Relaxed point defects in K3Sr5Ta4Ge4O24 (R-3m)

Each is one defect in a periodic cell, named by the atoms that it adds and removes. Nearby atoms may have rearranged, and its site needn't be the most stable one. Unless it was free, the lattice is the bulk crystal's, which may come from another functional.

One O vacancy (Ge12K9O71Sr15Ta12), relaxed in r2SCAN:
119
Lattice="-5.5644 -6.4252 -18.3916 13.911 11.2442 18.3916 -19.4755 -27.3073 -36.7832" pbc="T T T"
O -22.28 -30.515 -50.542
O -20.98 -28.314 -45.974
Sr -19.478 -27.402 -43.767
Sr -16.685 -25.744 -41.772
Ta -19.477 -27.322 -40.24
O -18.072 -26.532 -39.122
O -16.702 -24.124 -39.142
K -13.914 -24.109 -39.096
Ta -16.687 -25.712 -37.942
O -18.085 -24.902 -36.784
O -15.303 -24.894 -36.786
K -16.693 -22.488 -36.783
O -13.913 -22.486 -36.776
K -11.131 -22.487 -36.78
K -13.911 -20.868 -34.463
O -15.296 -23.284 -34.437
O -11.136 -20.853 -34.424
O -13.909 -19.274 -32.203
O -15.283 -21.691 -32.129
O -12.538 -21.692 -32.129
O -12.521 -16.832 -32.127
Sr -11.121 -19.233 -31.793
Ge -13.912 -20.81 -31.112
O -12.602 -20.037 -29.987
O -9.636 -20.139 -29.895
O -11.129 -17.466 -29.895
O -13.912 -22.218 -29.838
Sr -8.324 -17.621 -29.784
Ge -11.074 -16.015 -28.609
Ge -13.909 -20.769 -28.513
Sr -11.14 -19.276 -27.575
O -8.575 -19.275 -27.587
O -9.738 -16.866 -27.587
O -10.9 -14.457 -27.588
Ge -8.402 -17.717 -26.566
Sr -11.152 -16.112 -25.391
O -9.638 -18.412 -25.28
O -8.346 -16.266 -25.28
O -9.839 -13.594 -25.28
O -12.602 -18.517 -25.187
O -6.874 -13.696 -25.188
Ge -5.563 -12.923 -24.063
Ge -8.349 -17.701 -24.017
Sr -8.355 -14.499 -23.381
O -9.727 -16.89 -23.03
O -6.954 -16.9 -23.048
O -5.567 -14.459 -22.972
O -6.937 -12.041 -23.046
Ta -11.137 -16.084 -21.86
Ta -8.336 -11.267 -21.861
O -8.339 -12.88 -20.75
O -9.735 -15.275 -20.727
O -6.968 -15.288 -20.727
K -5.565 -12.864 -20.711
O -6.95 -10.449 -20.738
O -4.18 -10.449 -20.738
Ta -8.352 -14.466 -19.543
Ta -5.564 -9.642 -19.548
O -6.956 -13.654 -18.392
K -8.345 -11.245 -18.395
O -5.563 -11.247 -18.399
O -6.956 -8.835 -18.392
O -4.172 -8.838 -18.388
Ta -5.559 -12.841 -17.24
Ta -2.788 -8.02 -17.233
O -6.943 -12.019 -16.057
O -4.176 -12.032 -16.056
K -5.562 -9.623 -16.079
O -4.17 -7.213 -16.054
O -1.403 -7.201 -16.053
O -2.773 -9.609 -16.033
Ta -2.774 -11.223 -14.923
Ta 0.001 -6.411 -14.934
O -4.184 -10.418 -13.753
O -5.54 -8.026 -13.758
O -4.161 -5.599 -13.752
O -1.388 -5.589 -13.734
Sr -2.79 -7.989 -13.403
Ge -5.562 -9.606 -12.766
Ge -2.784 -4.788 -12.766
O -1.309 -8.79 -11.596
O -4.274 -8.895 -11.503
O -2.781 -6.223 -11.501
O -1.55 -4.003 -11.512
O 1.551 -4.002 -11.513
Sr 0.002 -6.331 -11.408
Ge -2.838 -4.77 -10.217
Sr -2.771 -8.031 -9.208
O -4.173 -5.622 -9.196
O -1.505 -5.417 -9.201
O 1.505 -5.419 -9.201
Sr 0 -3.213 -9.196
O 1.505 -1.008 -9.191
Ge -0.002 -6.539 -8.27
Ge 2.838 -1.656 -8.174
Sr -2.759 -4.87 -6.999
O 0.001 -5.089 -6.946
O -1.551 -2.423 -6.879
O 1.55 -2.422 -6.879
O 2.781 -0.203 -6.89
Ge 2.784 -1.637 -5.626
Sr 0 -3.28 -5.02
O 1.372 -5.616 -4.655
O 1.388 -0.836 -4.658
O 2.804 -3.218 -4.633
O 4.161 -0.826 -4.639
O 0.001 -1.633 -2.344
K 2.785 -1.622 -2.313
O 4.17 0.788 -2.337
O 4.174 -2.405 0.001
O 2.782 0 0
Ta 5.564 3.217 1.157
K 2.779 1.622 2.313
O 5.563 1.633 2.344
O 6.95 4.023 2.346
Ta 8.336 4.842 3.469
Sr 5.564 3.28 5.02
Sr 8.323 4.87 6.999
O 11.105 8.026 13.758
